Relaxed surfaces of Ta5Ga3 (I4/mcm)

Miller indices refer to the conventional cell with roughly a = 10.2 Å, c = 5.1 Å. A slab's termination, or an adsorbate's site, needn't be the most stable one. Unless it was free, the lattice is the bulk crystal's, which may come from another functional.

A (112) slab (30 Ga and 50 Ta atoms), relaxed in r2SCAN:
80
Lattice="7.654 0 0 0 14.4354 0 0 0 27.6112" pbc="T T F"
Ta 5.074 3.609 7.844
Ta 7.596 2.279 7.861
Ga 2.271 3.609 7.921
Ta 7.596 4.939 7.861
Ta 2.814 1.102 8.711
Ta 2.814 6.116 8.711
Ga 0.356 7.399 8.775
Ga 0.356 14.254 8.775
Ga 4.223 8.366 9.103
Ga 4.223 13.287 9.103
Ta 5.617 1.141 9.516
Ta 5.617 6.076 9.516
Ta 6.557 9.378 10.041
Ta 6.557 12.275 10.041
Ta 3.865 3.609 10.138
Ga 6.522 3.609 10.072
Ta 4.024 10.827 10.104
Ta 1.034 2.09 10.519
Ta 1.034 5.128 10.519
Ga 1.161 10.827 10.508
Ta 1.975 8.261 10.795
Ta 1.975 13.392 10.795
Ga 7.215 0.035 11.383
Ga 7.215 7.183 11.383
Ga 3.426 1.197 11.458
Ga 3.426 6.021 11.458
Ta 4.766 8.312 11.95
Ta 4.766 13.341 11.95
Ta 5.809 2.138 12.343
Ta 5.809 5.08 12.343
Ga 5.626 10.827 12.314
Ta 2.95 10.827 12.53
Ta 3.008 3.609 12.612
Ga 0.337 3.609 12.949
Ta 0.169 9.357 12.891
Ta 0.169 12.296 12.891
Ta 1.176 1.05 13.309
Ta 1.176 6.168 13.309
Ga 6.382 7.262 13.806
Ga 2.555 8.449 13.806
Ga 2.555 13.204 13.806
Ga 6.382 14.392 13.806
Ta 3.935 1.05 14.303
Ta 3.935 6.168 14.303
Ga 4.773 3.609 14.663
Ta 4.942 9.357 14.72
Ta 4.942 12.296 14.72
Ta 2.102 3.609 14.999
Ta 2.16 10.827 15.081
Ta 6.956 2.138 15.268
Ta 6.956 5.08 15.268
Ga 7.139 10.827 15.297
Ta 0.345 8.312 15.661
Ta 0.345 13.341 15.661
Ga 5.55 0.035 16.228
Ga 1.685 1.197 16.154
Ga 1.685 6.021 16.154
Ga 5.55 7.183 16.228
Ta 3.136 8.261 16.816
Ta 3.136 13.392 16.816
Ta 4.077 2.09 17.092
Ta 4.077 5.128 17.092
Ga 3.95 10.827 17.103
Ta 1.246 3.609 17.473
Ga 6.243 3.609 17.54
Ta 1.087 10.827 17.507
Ta 6.208 9.378 17.57
Ta 6.208 12.275 17.57
Ta 7.147 1.141 18.095
Ta 7.147 6.076 18.095
Ga 0.888 8.366 18.508
Ga 0.888 13.287 18.508
Ga 4.755 7.399 18.836
Ga 4.755 14.254 18.836
Ta 2.297 1.102 18.9
Ta 2.297 6.116 18.9
Ga 2.84 3.609 19.69
Ta 5.169 2.279 19.75
Ta 0.037 3.609 19.767
Ta 5.169 4.939 19.75

A (411) slab (30 Ga and 50 Ta atoms), relaxed in r2SCAN:
80
Lattice="10.5116 0 0 1.2523 11.3392 0 0 0 25.1891" pbc="T T F"
Ga 7.742 6.502 7.476
Ga 10.883 9.056 7.632
Ta 7.216 0.456 7.707
Ta 2.939 8.272 7.689
Ga 2.722 1.658 8.067
Ga 9.559 1.706 8.083
Ta 5.26 5.292 8.108
Ga 5.717 7.996 8.2
Ta 5.732 10.785 8.18
Ta 0.725 3.811 8.289
Ta 7.827 3.973 8.26
Ga 2.419 5.852 8.427
Ta 2.315 10.882 8.384
Ta 8.184 9.123 8.523
Ta 5.472 2.212 8.72
Ta 10.119 6.498 8.773
Ta 10.253 10.829 9.748
Ta 3.46 3.621 9.761
Ga 4.047 9.328 9.792
Ga 6.194 0.085 10.11
Ta 1.6 8.147 10.096
Ta 7.465 6.559 10.233
Ta 0.704 1.96 10.272
Ga 9.441 4.393 10.344
Ta 4.299 6.678 10.348
Ta 7.923 2.147 10.448
Ga 5.971 4.294 10.42
Ta 3.37 0.509 10.541
Ga 9.309 8.511 10.79
Ta 1.549 4.986 10.865
Ta 6.406 9.117 10.984
Ga 2.191 10.651 10.991
Ta 5.299 2.159 11.894
Ta 10.208 6.344 12.03
Ga 9.595 0.697 12.058
Ga 2.478 2.816 12.177
Ta 7.567 4.657 12.517
Ta 3.86 9.182 12.53
Ta 8.439 10.765 12.471
Ga 2.259 7.016 12.554
Ga 5.801 7.021 12.635
Ta 10.132 3.272 12.718
Ta 4.2 4.855 12.659
Ta 11.005 9.38 12.672
Ga 5.582 11.221 13.012
Ga 7.724 2.001 13.131
Ta 8.364 7.693 13.159
Ta 1.509 0.539 13.295
Ga 5.869 3.386 14.198
Ta 1.654 4.92 14.205
Ta 6.511 9.051 14.325
Ga 9.263 5.526 14.399
Ta 3.438 2.189 14.648
Ta 9.397 0.551 14.741
Ta 3.761 7.359 14.841
Ga 9.131 9.644 14.845
Ga 2.089 9.743 14.769
Ta 6.104 0.738 14.918
Ta 11.107 7.478 14.956
Ga 0.613 2.613 15.079
Ta 6.46 5.89 15.093
Ta 8.319 3.208 15.441
Ga 4.013 4.709 15.398
Ta 4.6 10.416 15.428
Ta 8.453 7.54 16.416
Ta 1.336 0.486 16.469
Ta 10.388 4.915 16.667
Ta 5.745 3.155 16.805
Ga 5.641 8.185 16.762
Ta 10.745 10.064 16.93
Ta 7.335 10.226 16.9
Ta 2.328 3.252 17.009
Ga 2.343 6.041 16.989
Ga 4.085 1.04 17.123
Ga 7.761 0.992 17.106
Ta 2.801 8.745 17.081
Ta 10.104 2.242 17.482
Ta 5.121 5.765 17.5
Ga 7.688 4.981 17.557
Ga 10.83 7.535 17.713

A (111) slab (30 Ga and 50 Ta atoms), relaxed in r2SCAN:
80
Lattice="11.4081 0 0 -2.2751 11.179 0 0 0 25.3054" pbc="T T F"
Ga 5.337 6.787 7.562
Ga 4.246 10.593 8.147
Ga 7.289 3.27 8.204
Ga 0.622 8.933 8.205
Ta 9.902 4.074 8.385
Ta 0.277 6.218 8.38
Ta 6.674 8.92 8.419
Ta 1.434 0.176 8.525
Ta 1.76 3.301 8.545
Ta 4.672 4.349 8.505
Ga 3.799 1.635 8.744
Ta 3.274 8.154 8.724
Ta 8.616 0.94 8.857
Ta 7.545 5.914 8.934
Ta 9.505 8.125 8.94
Ga 11.005 1.912 9.511
Ga 2.589 5.703 9.622
Ta 2.061 10.428 10.018
Ta 6.201 1.53 10.108
Ta 8.305 10.512 10.286
Ga 9.797 5.937 10.438
Ta 5.024 6.552 10.409
Ta 5.238 9.688 10.468
Ta 0.556 4.216 10.586
Ga 6.288 4.186 10.591
Ga -0.51 9.766 10.555
Ta 8.809 3.44 10.762
Ta 0.642 7.411 10.79
Ga 7.285 8.03 10.861
Ta 1.802 1.286 10.951
Ta 3.653 3.618 10.986
Ga 8.353 0.893 11.622
Ga 3.064 8.396 11.554
Ga 4.18 1.253 12.259
Ta 7.704 5.818 12.315
Ta 9.571 8.05 12.281
Ta 10.702 1.934 12.468
Ta 2.508 5.898 12.505
Ta 3.969 10.728 12.534
Ga -1.689 10.731 12.613
Ga 5.118 5.108 12.693
Ta 6.41 2.726 12.838
Ta -0.54 5.111 12.772
Ta 0.921 9.941 12.801
Ga 1.524 3.407 13.046
Ta 5.266 7.789 13.025
Ta 7.133 10.021 12.99
Ga 8.759 3.767 13.684
Ga 0.365 7.443 13.751
Ta 2.051 1.042 14.32
Ta 3.902 3.374 14.355
Ga 7.552 7.809 14.445
Ta 8.303 1.22 14.543
Ta 2.787 8.428 14.516
Ta 5.148 0.444 14.72
Ga 10.824 0.474 14.714
Ga 3.939 6.073 14.75
Ta 9.599 6.151 14.838
Ta -1.595 9.287 14.896
Ga 5.04 9.903 14.867
Ta 6.532 5.327 15.02
Ta -0.497 3.13 15.197
Ta 1.368 5.412 15.288
Ga 0.84 10.136 15.684
Ga 6.107 2.749 15.794
Ta 8.496 3.72 16.449
Ta 5.332 7.714 16.366
Ta 7.293 9.925 16.372
Ga 1.905 3.025 16.561
Ta 0.155 7.685 16.582
Ta 1.032 0.311 16.8
Ta 3.944 1.359 16.761
Ta 4.27 4.484 16.78
Ta 7.21 0.586 16.92
Ta 8.163 6.919 16.887
Ta 3.152 9.621 16.925
Ga 9.823 1.39 17.102
Ga 2.807 6.906 17.1
Ga -0.817 5.246 17.158
Ga 9.5 9.052 17.744

A (321) slab (30 Ga and 50 Ta atoms), relaxed in r2SCAN:
80
Lattice="7.654 0 0 3.4153 14.0123 0 0 0 26.4156" pbc="T T F"
Ga 3.328 4.439 7.499
Ga 6.394 6.602 7.527
Ga 1.879 0.292 7.72
Ta 7.943 13.652 7.764
Ta 5.928 11.552 7.921
Ta 1.079 3.082 8.056
Ta 7.988 8.744 8.112
Ga 6.455 1.546 8.421
Ta 8.834 5.938 8.386
Ga 5.427 8.867 8.444
Ta 2.998 9.766 8.54
Ta 3.792 1.932 8.747
Ta 5.81 4.282 8.7
Ga 8.538 11.402 8.814
Ta 3.289 12.791 8.802
Ta 3.886 6.7 8.918
Ga 9.408 8.145 10.142
Ta 6.29 13.11 10.055
Ta 0.924 1.448 10.246
Ta 2.958 3.888 10.151
Ga 4.721 10.913 10.151
Ta 6.922 7.088 10.273
Ga 7.919 4.351 10.391
Ta 9.094 13.91 10.548
Ta 7.129 9.921 10.695
Ta 5.818 2.842 11.144
Ta 4.192 8.479 11.132
Ga 4.84 5.59 11.158
Ta 9.884 10.835 11.219
Ga 3.887 13.002 11.372
Ga 3.411 1.589 11.455
Ta 2.162 5.94 11.473
Ga 7.66 12.403 12.267
Ga 7.209 1.02 12.576
Ta 1.194 3.184 12.689
Ta 8.939 7.977 12.715
Ta 6.98 5.533 12.827
Ga 6.271 8.382 12.833
Ta 5.265 11.15 12.762
Ta 3.927 3.996 13.147
Ta 2.031 0.122 13.268
Ga 3.103 9.748 13.582
Ta 10.048 12.597 13.588
Ta 4.764 0.934 13.727
Ta 4.109 6.98 13.654
Ta 8.089 10.153 13.7
Ga 6.404 3.097 13.84
Ga 1.714 5.727 14.149
Ta 7.212 12.19 14.942
Ga 2.548 2.529 14.961
Ga 5.487 5.128 15.043
Ta 7.143 7.295 15.197
Ta 7.794 1.276 15.271
Ta 5.182 9.652 15.284
Ga 4.534 12.54 15.258
Ta 2.245 8.209 15.721
Ta 7.934 4.22 15.867
Ga 9.109 13.779 16.025
Ta 10.106 11.042 16.142
Ta 5.034 2.669 16.17
Ta 3.001 0.23 16.265
Ga 4.653 7.217 16.265
Ga 7.619 9.986 16.273
Ta 3.084 5.02 16.36
Ta 5.488 11.43 17.498
Ta 6.085 5.339 17.613
Ga 8.49 6.728 17.601
Ta 2.167 2.186 17.669
Ta 3.564 13.848 17.716
Ta 6.376 8.364 17.875
Ga 7.158 2.572 17.995
Ga 3.947 9.263 17.972
Ta 8.193 12.192 18.03
Ta 9.04 9.386 18.304
Ta 4.879 1.036 18.36
Ta 3.446 6.578 18.495
Ga 4.08 3.826 18.696
Ta 1.431 4.478 18.651
Ga 2.98 11.528 18.888
Ga 6.046 13.691 18.916
